Relaxed structures: P63mc GaN(11-20) on Fm-3m CdO(100)

2 cells of GaN(11-20) on 5 of CdO(100), with [1-10-1] along [01-3]; the film is strained by +1.5% and −4.5% in the plane and +1.5% along its normal. The learned potential PET-MAD placed the film on the substrate, for up to three pairs of terminations. DFT then relaxed up to 6 Å on each side of the interface, with the rest of the substrate held and the rest of the film rigid, and the same atoms of each slab alone.

The interface (50 Cd, 48 Ga, 48 N and 50 O atoms), relaxed in r2SCAN+rVV10:
196
Lattice="3.3274 6.6548 0 -6.6548 3.3274 0 0 0 56" pbc="T T F"
Cd -1.663 1.662 7.437
O -3.328 3.326 7.43
O 0 3.326 7.43
Cd -4.99 4.989 7.437
Cd -1.663 4.989 7.437
Cd 1.665 4.989 7.437
O -3.328 6.654 7.43
O 0 6.654 7.43
O 3.327 6.654 7.43
Cd -1.663 8.317 7.437
O -1.668 1.662 9.774
Cd -3.33 3.325 9.761
Cd -0.003 3.325 9.761
O -4.995 4.989 9.774
O -1.668 4.989 9.774
O 1.66 4.989 9.774
Cd -3.33 6.653 9.761
Cd -0.003 6.653 9.761
Cd 3.325 6.653 9.761
O -1.668 8.317 9.774
O 0 0 12.102
Cd -1.664 1.664 12.102
O -3.327 3.327 12.102
O 0 3.327 12.102
Cd -4.991 4.991 12.102
Cd -1.664 4.991 12.102
Cd 1.664 4.991 12.102
O -3.327 6.655 12.102
O 0 6.655 12.102
Cd -1.664 8.319 12.102
Cd 0 0 14.454
O -1.664 1.664 14.454
Cd -3.327 3.327 14.454
Cd 0 3.327 14.454
O -4.991 4.991 14.454
O -1.664 4.991 14.454
O 1.664 4.991 14.454
Cd -3.327 6.655 14.454
Cd 0 6.655 14.454
O -1.664 8.319 14.454
O 0 0 16.807
Cd -1.664 1.664 16.807
O -3.327 3.327 16.807
O 0 3.327 16.807
Cd -4.991 4.991 16.807
Cd -1.664 4.991 16.807
Cd 1.664 4.991 16.807
O -3.327 6.655 16.807
O 0 6.655 16.807
Cd -1.664 8.319 16.807
Cd 0 0 19.16
O -1.664 1.664 19.16
Cd -3.327 3.327 19.16
Cd 0 3.327 19.16
O -4.991 4.991 19.16
O -1.664 4.991 19.16
O 1.664 4.991 19.16
Cd -3.327 6.655 19.16
Cd 0 6.655 19.16
O -1.664 8.319 19.16
O 0 0 21.513
Cd -1.664 1.664 21.513
O -3.327 3.327 21.513
O 0 3.327 21.513
Cd -4.991 4.991 21.513
Cd -1.664 4.991 21.513
Cd 1.664 4.991 21.513
O -3.327 6.655 21.513
O 0 6.655 21.513
Cd -1.664 8.319 21.513
Cd 0 0 23.866
O -1.664 1.664 23.866
Cd -3.327 3.327 23.866
Cd 0 3.327 23.866
O -4.991 4.991 23.866
O -1.664 4.991 23.866
O 1.664 4.991 23.866
Cd -3.327 6.655 23.866
Cd 0 6.655 23.866
O -1.664 8.319 23.866
Cd 1.746 4.99 26.061
O 0.057 0.16 26.221
Cd -1.734 1.642 26.22
O -0.074 3.261 26.185
Cd -1.68 4.924 26.177
Cd -4.902 4.995 26.203
O -3.234 6.572 26.185
O -0.123 6.731 26.189
O -3.329 3.301 26.331
Cd -1.737 8.384 26.345
O 1.716 5.016 28.14
Cd 0.539 3.113 28.425
Cd -0.24 6.121 28.397
Cd -0.502 0.284 28.689
Cd -3.264 3.347 28.801
O -2.098 8.972 28.898
O -1.21 4.196 28.987
O -4.29 5.384 29.013
Cd -3.037 7.084 29.016
O 0.903 7.839 29.012
N -1.248 6.403 30.718
N 0.314 1.228 30.756
N 1.264 4.277 30.829
Ga -0.631 4.564 30.833
Ga 0.214 7.667 30.844
N -3.631 2.81 30.95
Ga -5.479 2.857 30.877
Ga -4.885 5.766 30.891
Ga 1.866 5.265 32.344
Ga -0.623 1.688 32.369
N -1.173 3.574 32.406
N -3.734 5.495 32.408
Ga -2.246 6.708 32.363
N 1.229 7.122 32.388
N -2.866 8.544 32.378
Ga -3.074 3.676 32.49
N 0.408 1.332 33.992
Ga -5.61 2.808 34.006
N 1.322 4.411 34.021
Ga -0.589 4.479 34.018
Ga -4.757 5.88 34.019
N -1.258 6.317 33.998
Ga 0.237 7.522 34.012
N -3.69 2.728 34.054
Ga -0.588 1.708 35.616
Ga -3.105 3.644 35.637
N -1.185 3.57 35.621
Ga 1.888 5.309 35.625
N -3.745 5.489 35.623
Ga -2.254 6.7 35.617
N 1.248 7.153 35.621
N -2.85 8.56 35.62
N 0.415 1.331 37.233
N -3.683 2.738 37.232
Ga -5.604 2.809 37.232
N 1.308 4.402 37.232
Ga -0.613 4.473 37.232
Ga -4.747 5.868 37.233
N -1.248 6.322 37.233
Ga 0.244 7.532 37.233
Ga -0.588 1.709 38.848
Ga -3.109 3.641 38.847
N -1.188 3.57 38.847
Ga 1.883 5.305 38.847
N -3.744 5.491 38.848
Ga -2.251 6.7 38.848
N 1.247 7.154 38.848
N -2.852 8.561 38.847
N 0.415 1.331 40.462
N -3.683 2.738 40.461
Ga -5.604 2.809 40.461
N 1.308 4.402 40.461
Ga -0.613 4.473 40.461
Ga -4.747 5.868 40.462
N -1.248 6.322 40.462
Ga 0.244 7.532 40.462
Ga -0.588 1.709 42.077
Ga -3.109 3.641 42.076
N -1.188 3.57 42.076
Ga 1.883 5.305 42.076
N -3.744 5.491 42.077
Ga -2.251 6.7 42.077
N 1.247 7.154 42.077
N -2.852 8.561 42.076
N 0.415 1.331 43.692
N -3.683 2.738 43.691
Ga -5.604 2.809 43.691
N 1.308 4.402 43.691
Ga -0.613 4.473 43.691
Ga -4.747 5.868 43.692
N -1.248 6.322 43.692
Ga 0.244 7.532 43.692
Ga -0.596 1.713 45.284
Ga -3.103 3.65 45.283
N -1.182 3.578 45.307
Ga 1.888 5.314 45.283
N -3.754 5.494 45.308
Ga -2.26 6.704 45.284
N 1.237 7.157 45.308
N -2.846 8.569 45.307
N 0.413 1.329 46.917
N -3.68 2.736 46.916
N 1.311 4.4 46.916
N -1.251 6.32 46.917
Ga -5.586 2.814 46.952
Ga -0.595 4.477 46.952
Ga -4.763 5.86 46.952
Ga 0.228 7.524 46.952
Ga -0.8 1.784 48.325
Ga -2.982 3.83 48.324
Ga 2.009 5.494 48.324
Ga -2.464 6.775 48.325
N -1.162 3.57 48.55
N -3.765 5.474 48.551
N 1.226 7.138 48.551
N -2.825 8.561 48.55

The strained slab of P63mc GaN(11-20) alone (48 Ga and 48 N atoms), relaxed in r2SCAN+rVV10:
96
Lattice="3.3274 6.6548 0 -6.6548 3.3274 0 0 0 32" pbc="T T F"
N 0.403 1.325 7.106
N -3.659 2.743 7.106
N 1.332 4.407 7.106
N -1.261 6.316 7.106
Ga -5.479 3 7.318
Ga -0.488 4.664 7.318
Ga -4.95 5.95 7.318
Ga 0.041 7.613 7.318
Ga -0.599 1.707 8.7
N -1.182 3.573 8.737
Ga -3.088 3.651 8.7
Ga 1.903 5.314 8.7
N -3.741 5.493 8.737
Ga -2.262 6.698 8.7
N 1.251 7.156 8.738
N -2.846 8.564 8.737
N 0.408 1.34 10.35
N -3.673 2.752 10.349
N 1.318 4.416 10.349
N -1.255 6.331 10.35
Ga -5.595 2.823 10.367
Ga -0.604 4.487 10.367
Ga -4.752 5.877 10.367
Ga 0.239 7.541 10.368
Ga -0.585 1.715 11.962
Ga -3.104 3.649 11.962
N -1.185 3.576 11.966
Ga 1.887 5.313 11.962
N -3.741 5.497 11.967
Ga -2.249 6.706 11.962
N 1.25 7.16 11.967
N -2.849 8.567 11.966
N 0.418 1.34 13.576
N -3.681 2.746 13.575
Ga -5.602 2.817 13.575
N 1.31 4.41 13.575
Ga -0.61 4.481 13.575
Ga -4.744 5.876 13.576
N -1.246 6.331 13.576
Ga 0.247 7.54 13.576
Ga -0.585 1.717 15.19
Ga -3.106 3.649 15.19
N -1.185 3.578 15.189
Ga 1.885 5.313 15.19
N -3.741 5.499 15.191
Ga -2.249 6.708 15.19
N 1.25 7.162 15.191
N -2.849 8.569 15.189
N 0.418 1.34 16.805
N -3.681 2.746 16.804
Ga -5.602 2.817 16.804
N 1.31 4.41 16.804
Ga -0.61 4.481 16.804
Ga -4.744 5.876 16.805
N -1.246 6.331 16.805
Ga 0.247 7.54 16.805
Ga -0.585 1.717 18.42
Ga -3.106 3.649 18.419
N -1.185 3.578 18.419
Ga 1.885 5.313 18.419
N -3.741 5.499 18.42
Ga -2.249 6.708 18.42
N 1.25 7.162 18.42
N -2.849 8.569 18.419
N 0.418 1.34 20.035
N -3.681 2.746 20.033
Ga -5.602 2.817 20.034
N 1.31 4.41 20.033
Ga -0.61 4.481 20.034
Ga -4.744 5.876 20.035
N -1.246 6.331 20.035
Ga 0.247 7.54 20.035
Ga -0.593 1.721 21.627
Ga -3.101 3.658 21.626
Ga 1.89 5.322 21.626
Ga -2.257 6.712 21.627
N -1.18 3.586 21.65
N -3.751 5.502 21.651
N 1.24 7.165 21.651
N -2.843 8.577 21.65
N 0.415 1.337 23.26
N -3.678 2.744 23.259
Ga -5.583 2.822 23.294
N 1.313 4.408 23.259
Ga -0.592 4.486 23.294
Ga -4.76 5.869 23.295
N -1.248 6.328 23.26
Ga 0.231 7.532 23.295
Ga -0.797 1.792 24.668
Ga -2.979 3.838 24.667
Ga 2.012 5.502 24.667
Ga -2.461 6.783 24.668
N -1.159 3.578 24.893
N -3.763 5.483 24.893
N 1.228 7.146 24.893
N -2.823 8.569 24.893
